Relaxed structures from a DFT study of atomic N adsorbed on Si(100)-(2×1), with one F on each dimer atom

They can include metastable forms and reference structures, such as a clean host or a free molecule. Learned potentials proposed many of the starting structures, and made any amorphous part.

A slab (F8H16NSi56, net moment 1 μB), relaxed in r2SCAN+rVV10 with the first 32 atoms held:
81
Lattice="10.8715 0 0 0 10.8715 0 0 0 27" pbc="T T F"
H 0.805 0.805 5.004
H 6.24 0.804 5
H 1.912 1.912 5.004
H 7.35 1.914 5
H 3.523 3.523 5.004
H 8.957 3.522 5
H 4.63 4.63 5.004
H 10.068 4.632 5
H 0.804 6.24 5
H 6.241 6.241 5.004
H 7.348 7.348 5.004
H 1.914 7.35 5
H 3.522 8.957 5
H 8.959 8.959 5.004
H 4.632 10.068 5
H 10.066 10.066 5.004
Si 0 0 5.927
Si 5.436 0 5.927
Si 2.718 2.718 5.927
Si 8.154 2.718 5.927
Si 0 5.436 5.927
Si 5.436 5.436 5.927
Si 2.718 8.154 5.927
Si 8.154 8.154 5.927
Si 4.077 1.359 7.286
Si 9.513 1.359 7.286
Si 1.359 4.077 7.286
Si 6.795 4.077 7.286
Si 4.077 6.795 7.286
Si 9.513 6.795 7.286
Si 1.359 9.513 7.286
Si 6.795 9.513 7.286
Si 2.717 0.001 8.635
Si 8.137 0.01 8.642
Si 10.853 2.736 8.642
Si 8.187 5.402 8.632
Si 2.709 5.453 8.643
Si 5.407 8.183 8.642
Si 5.457 2.695 8.654
Si 0.026 8.134 8.652
Si 4.086 4.086 9.949
Si 6.804 6.785 9.89
Si 9.511 9.51 9.944
Si 1.349 1.37 9.951
Si 4.046 9.54 10.048
Si 6.792 1.333 10.073
Si 9.52 4.065 10.071
Si 1.389 6.799 10.072
Si 8.128 8.134 11.244
Si 10.852 0.008 11.275
Si 2.715 2.739 11.271
Si 5.46 5.469 11.259
Si 8.156 2.686 11.449
Si 0.03 5.433 11.437
Si 2.725 8.191 11.476
Si 5.395 10.868 11.469
Si 1.469 4.087 12.748
Si 6.746 4.114 12.701
Si 9.473 6.835 12.681
Si 4.329 6.947 12.71
Si 6.644 9.259 12.687
Si 9.5 1.244 12.762
Si 4.003 1.44 12.754
Si 1.275 9.582 12.754
N 5.622 7.979 13.445
Si 2.185 0.529 13.942
Si 0.474 2.245 13.94
Si 4.935 3.269 13.937
Si 3.323 5.098 13.941
Si 10.318 8.638 13.926
Si 8.484 10.238 13.936
Si 7.96 5.64 14.017
Si 6.494 7.337 14.813
F 8.738 4.873 15.191
F 0.105 2.624 15.449
F 5.33 2.896 15.444
F 2.853 5.41 15.437
F 10.695 8.236 15.432
F 8.149 10.693 15.436
F 2.574 0.146 15.45
F 5.414 6.719 15.819
